Relaxed structures: Im-3m Nb(110) on R-3m Sb2Te2Se(0001)

8 cells of Nb(110) on 4 of Sb2Te2Se(0001), with [3-31] along [10-10]; the film is strained by +2.5% and −2.9% in the plane and +0.3% along its normal. The learned potential PET-MAD placed the film on the substrate, for up to three pairs of terminations. DFT then relaxed up to 6 Å on each side of the interface, with the rest of the substrate held and the rest of the film rigid, and the same atoms of each slab alone.

The interface (Nb40Sb24Se12Te24), relaxed in r2SCAN+rVV10:
100
Lattice="0 7.273 0 -8.3982 0 0 0 0 53.76" pbc="T T F"
Te -6.294 3.635 7.103
Te -2.095 3.635 7.103
Te -8.393 7.272 7.103
Te -4.194 7.272 7.103
Sb -6.295 1.214 8.826
Sb -2.096 1.214 8.826
Sb -8.395 4.85 8.826
Sb -4.195 4.85 8.826
Se -8.392 2.427 10.623
Se -4.193 2.427 10.623
Se -6.293 6.063 10.623
Se -2.094 6.063 10.623
Sb -4.199 0 12.416
Sb 0 0 12.416
Sb -6.299 3.636 12.416
Sb -2.1 3.636 12.416
Te -6.299 1.212 14.151
Te -2.1 1.212 14.151
Te -4.199 4.849 14.151
Te 0 4.849 14.151
Te -4.199 2.424 17.26
Te 0 2.424 17.26
Te -6.299 6.061 17.26
Te -2.1 6.061 17.26
Sb -4.199 0 18.994
Sb 0 0 18.994
Sb -6.299 3.636 18.994
Sb -2.1 3.636 18.994
Se -6.299 1.212 20.775
Se -2.1 1.212 20.775
Se -4.199 4.849 20.775
Se 0 4.849 20.775
Sb -4.199 2.424 22.557
Sb 0 2.424 22.557
Sb -6.299 6.061 22.557
Sb -2.1 6.061 22.557
Te -4.199 0 24.291
Te 0 0 24.291
Te -6.299 3.636 24.291
Te -2.1 3.636 24.291
Te -6.299 1.212 27.4
Te -2.1 1.212 27.4
Te -4.199 4.849 27.4
Te 0 4.849 27.4
Sb -4.199 2.424 29.135
Sb 0 2.424 29.135
Sb -6.299 6.061 29.135
Sb -2.1 6.061 29.135
Se -2.137 3.688 30.773
Se -4.162 7.19 30.921
Se -8.236 0.068 31.119
Se -6.377 3.704 31.096
Sb -0.212 4.115 32.769
Sb -4.805 5.205 32.763
Sb -6.177 0.442 32.905
Sb -1.445 1.521 32.912
Te -8.302 7.225 35.003
Te -2.365 3.789 35.077
Te -3.597 0.013 35.333
Te -6.9 3.73 35.3
Nb -7.852 1.471 37.319
Nb -0.581 4.109 37.312
Nb -3.682 5.026 37.349
Nb -1.567 6.823 37.347
Nb -2.703 2.213 37.359
Nb -6.88 5.947 37.363
Nb -4.915 0.485 37.654
Nb -5.649 3.196 37.67
Nb -1.089 1.85 39.678
Nb -7.395 3.685 39.747
Nb -2.128 4.591 39.71
Nb -0.052 6.376 39.706
Nb -3.177 0.006 39.751
Nb -6.396 0.956 39.831
Nb -4.192 2.749 39.844
Nb -5.29 5.488 39.754
Nb -4.77 0.486 42.075
Nb -7.919 1.395 42.075
Nb -2.67 2.304 42.075
Nb -5.819 3.213 42.075
Nb -0.571 4.122 42.075
Nb -3.72 5.032 42.075
Nb -6.869 5.941 42.075
Nb -1.62 6.85 42.075
Nb -3.196 0.034 44.423
Nb -6.345 0.943 44.423
Nb -1.096 1.852 44.423
Nb -4.245 2.761 44.423
Nb -7.395 3.67 44.423
Nb -2.146 4.579 44.423
Nb -5.295 5.489 44.423
Nb -0.046 6.398 44.423
Nb -4.773 0.489 46.653
Nb -7.922 1.398 46.653
Nb -2.673 2.307 46.653
Nb -5.822 3.216 46.653
Nb -0.574 4.126 46.653
Nb -3.723 5.035 46.653
Nb -6.872 5.944 46.653
Nb -1.623 6.853 46.653

The strained slab of Im-3m Nb(110) alone (Nb40), relaxed in r2SCAN+rVV10:
40
Lattice="0 7.273 0 -8.3982 0 0 0 0 22.4" pbc="T T F"
Nb -4.767 0.521 6.597
Nb -7.916 1.431 6.597
Nb -2.667 2.34 6.597
Nb -5.816 3.249 6.597
Nb -0.568 4.158 6.597
Nb -3.717 5.067 6.597
Nb -6.866 5.976 6.597
Nb -1.617 6.885 6.597
Nb -3.191 0.067 8.856
Nb -6.34 0.976 8.856
Nb -1.091 1.885 8.856
Nb -4.24 2.794 8.856
Nb -7.39 3.703 8.856
Nb -2.141 4.612 8.856
Nb -5.29 5.521 8.856
Nb -0.041 6.431 8.856
Nb -4.764 0.521 11.198
Nb -7.913 1.43 11.198
Nb -2.664 2.34 11.198
Nb -5.814 3.249 11.198
Nb -0.565 4.158 11.198
Nb -3.714 5.067 11.198
Nb -6.864 5.976 11.198
Nb -1.615 6.885 11.198
Nb -3.19 0.069 13.545
Nb -6.339 0.978 13.545
Nb -1.09 1.887 13.545
Nb -4.24 2.797 13.545
Nb -7.389 3.706 13.545
Nb -2.14 4.615 13.545
Nb -5.289 5.524 13.545
Nb -0.041 6.433 13.545
Nb -4.767 0.525 15.776
Nb -7.916 1.434 15.776
Nb -2.667 2.343 15.776
Nb -5.817 3.252 15.776
Nb -0.568 4.161 15.776
Nb -3.717 5.07 15.776
Nb -6.867 5.979 15.776
Nb -1.618 6.888 15.776
